Relaxed surfaces of GeTi3O8 (Cmmm)

Miller indices refer to the conventional cell with roughly a = 6.4 Å, b = 6.4 Å, c = 5.9 Å. A slab's termination, or an adsorbate's site, needn't be the most stable one. Unless it was free, the lattice is the bulk crystal's, which may come from another functional.

A (100) slab with OH added as an adsorbate (3 Ge, 1 H, 25 O and 9 Ti atoms, net moment 0.9 μB), relaxed in r2SCAN with the first 22 atoms held:
38
Lattice="5.8782 0 0 0 6.4402 0 0 0 23.7101" pbc="T T F"
O 0 0 6.185
O 2.939 0 6.188
O 1.412 2.042 7.223
O 4.466 2.042 7.223
O 1.412 4.398 7.223
O 4.466 4.398 7.223
Ti 1.46 0 7.265
Ti 4.418 0 7.265
Ge 0 3.22 7.501
Ti 2.939 3.22 7.514
O 0 0 8.738
O 2.939 0 8.686
O 0 3.22 9.318
O 2.939 3.22 9.321
Ge 0 0 10.605
Ti 2.939 0 10.605
O 1.44 1.3 10.605
O 4.439 1.3 10.605
Ti 1.44 3.22 10.605
Ti 4.438 3.22 10.605
O 1.44 5.14 10.605
O 4.439 5.14 10.605
O 0 3.199 11.848
O 2.939 3.219 11.812
O 0 0.02 12.449
O 2.939 0.025 12.513
Ge 0 3.216 13.642
Ti 1.468 0.005 13.932
Ti 4.412 0.005 13.932
O 1.386 2.022 13.936
O 4.492 2.022 13.935
O 1.374 4.433 13.862
O 4.505 4.433 13.86
Ti 2.94 3.248 14.144
O 0 6.425 15.016
O 2.939 6.384 15.025
O 2.941 3.438 15.911
H 2.934 4.289 16.367

A (100) slab with OH added as an adsorbate (3 Ge, 1 H, 25 O and 9 Ti atoms, net moment 1 μB), relaxed in r2SCAN with the first 22 atoms held:
38
Lattice="5.8782 0 0 0 6.4402 0 0 0 23.7101" pbc="T T F"
O 0 0 6.185
O 2.939 0 6.188
O 1.412 2.042 7.223
O 4.466 2.042 7.223
O 1.412 4.398 7.223
O 4.466 4.398 7.223
Ti 1.46 0 7.265
Ti 4.418 0 7.265
Ge 0 3.22 7.501
Ti 2.939 3.22 7.514
O 0 0 8.738
O 2.939 0 8.686
O 0 3.22 9.318
O 2.939 3.22 9.321
Ge 0 0 10.605
Ti 2.939 0 10.605
O 1.44 1.3 10.605
O 4.439 1.3 10.605
Ti 1.44 3.22 10.605
Ti 4.438 3.22 10.605
O 1.44 5.14 10.605
O 4.439 5.14 10.605
O 0 3.224 11.799
O 2.939 3.233 11.85
O 0 6.424 12.455
O 2.939 6.42 12.538
Ti 2.939 3.21 13.648
O 1.449 2.009 13.903
O 4.43 2.009 13.904
O 1.428 4.418 13.963
O 4.451 4.418 13.962
Ti 1.489 6.427 13.983
Ti 4.391 6.427 13.983
Ge 0 3.211 14.232
O 0 0.053 15.034
O 2.94 0.007 15.073
O 0.001 3.155 15.995
H 5.874 2.236 16.291

A (100) slab with OH added as an adsorbate (3 Ge, 1 H, 25 O and 9 Ti atoms, net moment 1 μB), relaxed in HSE06+D4 with the first 22 atoms held:
38
Lattice="5.8782 0 0 0 6.4402 0 0 0 23.7101" pbc="T T F"
O 0 0 6.185
O 2.939 0 6.188
O 1.412 2.042 7.223
O 4.466 2.042 7.223
O 1.412 4.398 7.223
O 4.466 4.398 7.223
Ti 1.46 0 7.265
Ti 4.418 0 7.265
Ge 0 3.22 7.501
Ti 2.939 3.22 7.514
O 0 0 8.738
O 2.939 0 8.686
O 0 3.22 9.318
O 2.939 3.22 9.321
Ge 0 0 10.605
Ti 2.939 0 10.605
O 1.44 1.3 10.605
O 4.439 1.3 10.605
Ti 1.44 3.22 10.605
Ti 4.438 3.22 10.605
O 1.44 5.14 10.605
O 4.439 5.14 10.605
O 0 3.206 11.825
O 2.939 3.226 11.81
O 0 0.008 12.465
O 2.939 0.018 12.602
Ge 0 3.23 13.613
O 1.363 4.453 13.81
O 4.516 4.453 13.809
O 1.372 2.009 13.859
O 4.507 2.009 13.859
Ti 2.939 3.194 13.962
Ti 1.519 6.426 14.018
Ti 4.36 6.426 14.018
O 0 6.436 15.003
O 2.939 6.396 15.13
O 2.94 3.378 15.726
H 2.937 4.179 16.256

A (100) slab (3 Ge, 24 O and 9 Ti atoms), relaxed in HSE06+D4 with the first 22 atoms held:
36
Lattice="5.8782 0 0 0 6.4402 0 0 0 23.7101" pbc="T T F"
O 0 0 6.185
O 2.939 0 6.188
O 1.412 2.042 7.223
O 4.466 2.042 7.223
O 1.412 4.398 7.223
O 4.466 4.398 7.223
Ti 1.46 0 7.265
Ti 4.418 0 7.265
Ge 0 3.22 7.501
Ti 2.939 3.22 7.514
O 0 0 8.738
O 2.939 0 8.686
O 0 3.22 9.318
O 2.939 3.22 9.321
Ge 0 0 10.605
Ti 2.939 0 10.605
O 1.44 1.3 10.605
O 4.439 1.3 10.605
Ti 1.44 3.22 10.605
Ti 4.438 3.22 10.605
O 1.44 5.14 10.605
O 4.439 5.14 10.605
O 0 3.22 11.865
O 2.939 3.22 11.871
O 0 0 12.461
O 2.939 0 12.504
Ge 0 3.22 13.674
Ti 2.939 3.22 13.663
Ti 1.459 0 13.908
Ti 4.419 0 13.908
O 1.416 2.047 13.944
O 4.462 2.047 13.944
O 1.416 4.393 13.944
O 4.462 4.393 13.944
O 0 0 14.974
O 2.939 0 14.969

A (100) slab with OH added as an adsorbate (3 Ge, 1 H, 25 O and 9 Ti atoms, net moment 1 μB), relaxed in HSE06+D4 with the first 22 atoms held:
38
Lattice="5.8782 0 0 0 6.4402 0 0 0 23.7101" pbc="T T F"
O 0 0 6.185
O 2.939 0 6.188
O 1.412 2.042 7.223
O 4.466 2.042 7.223
O 1.412 4.398 7.223
O 4.466 4.398 7.223
Ti 1.46 0 7.265
Ti 4.418 0 7.265
Ge 0 3.22 7.501
Ti 2.939 3.22 7.514
O 0 0 8.738
O 2.939 0 8.686
O 0 3.22 9.318
O 2.939 3.22 9.321
Ge 0 0 10.605
Ti 2.939 0 10.605
O 1.44 1.3 10.605
O 4.439 1.3 10.605
Ti 1.44 3.22 10.605
Ti 4.438 3.22 10.605
O 1.44 5.14 10.605
O 4.439 5.14 10.605
O 0 3.221 11.781
O 2.939 3.23 11.84
O 0 6.423 12.472
O 2.939 6.42 12.618
Ti 2.939 3.202 13.615
O 1.454 2.003 13.88
O 4.424 2.003 13.881
O 1.432 4.421 13.928
O 4.446 4.421 13.928
Ti 1.537 6.422 14.052
Ti 4.341 6.422 14.052
Ge 0 3.21 14.2
O 0 0.05 15.011
O 2.939 0.002 15.164
O 0.001 3.168 15.956
H 5.877 2.259 16.27
